Relaxed surfaces of TaScC (P-3m1)

Miller indices refer to the conventional cell with roughly a = 3.2 Å, c = 9.9 Å. A slab's termination, or an adsorbate's site, needn't be the most stable one. Unless it was free, the lattice is the bulk crystal's, which may come from another functional.

A (0001) slab (2 C, 2 Sc and 2 Ta atoms), relaxed in r2SCAN:
6
Lattice="3.1838 0 0 -1.5919 2.7573 0 0 0 22.3658" pbc="T T F"
Sc 0 1.838 7.464
C 0 0 8.756
Ta 1.592 0.919 9.962
Ta 0 1.838 12.404
C 0 0 13.609
Sc 1.592 0.919 14.901

A (0001) slab with H added as an adsorbate (8 C, 1 H, 8 Sc and 8 Ta atoms, net moment 2.1 μB), relaxed in r2SCAN with the first 12 atoms held:
25
Lattice="6.3677 0 0 -3.1838 5.5146 0 0 0 22.3658" pbc="T T F"
Sc 0 1.838 6.214
Sc 3.184 1.838 6.214
Sc -1.592 4.595 6.214
Sc 1.592 4.595 6.214
C 0 0 7.506
C 3.184 0 7.506
C -1.592 2.757 7.506
C 1.592 2.757 7.506
Ta 1.592 0.919 8.712
Ta 4.776 0.919 8.712
Ta 0 3.676 8.712
Ta 3.184 3.676 8.712
Ta -1.586 4.599 11.15
Ta 0.011 1.845 11.158
Ta 3.182 1.843 11.16
Ta 1.595 4.591 11.16
C 3.189 0.003 12.346
C 0.003 0.004 12.352
C -1.587 2.758 12.352
C 1.596 2.759 12.364
Sc 4.782 0.923 13.632
Sc 1.598 0.898 13.665
Sc -0.015 3.692 13.665
Sc 3.212 3.693 13.658
H -1.587 4.599 14.713
